Relaxed structures: Fd-3m Si(100) on I4/mmm K2HgO2(001)

1 cell of Si(100) on 1 of K2HgO2(001), with [01-1] along [010]; the film is strained by +0.4% and +0.4% in the plane and −0.3% along its normal. The learned potential PET-MAD placed the film on the substrate, for up to three pairs of terminations. DFT then relaxed up to 6 Å on each side of the interface, with the rest of the substrate held and the rest of the film rigid, and the same atoms of each slab alone.

The interface (H2Hg3K6O6Si17), relaxed in r2SCAN+rVV10:
34
Lattice="3.856 0 0 0 3.856 0 0 0 60.48" pbc="T T F"
K 1.935 1.931 7.929
O 0.008 0.003 8.35
Hg 0.004 0.003 10.325
O 3.851 3.855 12.296
K 1.928 1.928 12.681
K 0 0 14.92
O 1.928 1.928 15.311
Hg 1.928 1.928 17.298
O 1.928 1.928 19.284
K 0 0 19.675
K 1.928 1.928 21.914
O 0 0 22.278
Hg 0.006 0.006 24.353
K 1.955 1.955 27.116
O 0.031 0.028 28.102
Si 0.031 0.036 29.685
Si 1.959 0.051 30.97
Si 1.96 1.979 32.349
Si 0.033 1.979 33.714
Si 0.033 0.051 35.068
Si 1.961 0.051 36.421
Si 1.961 1.979 37.775
Si 0.033 1.979 39.128
Si 0.033 0.051 40.482
Si 1.961 0.051 41.836
Si 1.961 1.979 43.189
Si 0.033 1.979 44.543
Si 0.033 0.051 45.896
Si 1.961 0.054 47.245
Si 1.992 1.983 48.597
Si 0.067 1.988 49.948
Si 3.599 0.06 51.235
H 2.132 0.062 51.461
H 0.311 0.057 52.607

The strained slab of Fd-3m Si(100) alone (H2Si17), relaxed in r2SCAN+rVV10:
19
Lattice="3.856 0 0 0 3.856 0 0 0 36" pbc="T T F"
Si 0.033 0.645 6.612
Si 1.961 0.036 7.817
Si 1.961 1.976 9.201
Si 0.033 1.982 10.569
Si 0.033 0.054 11.937
Si 1.961 0.054 13.29
Si 1.961 1.982 14.644
Si 0.033 1.982 15.997
Si 0.033 0.054 17.351
Si 1.961 0.054 18.704
Si 1.961 1.982 20.058
Si 0.033 1.982 21.412
Si 0.033 0.054 22.765
Si 1.962 0.057 24.114
Si 1.993 1.985 25.466
Si 0.068 1.991 26.817
Si 3.6 0.063 28.104
H 2.132 0.065 28.33
H 0.311 0.059 29.476
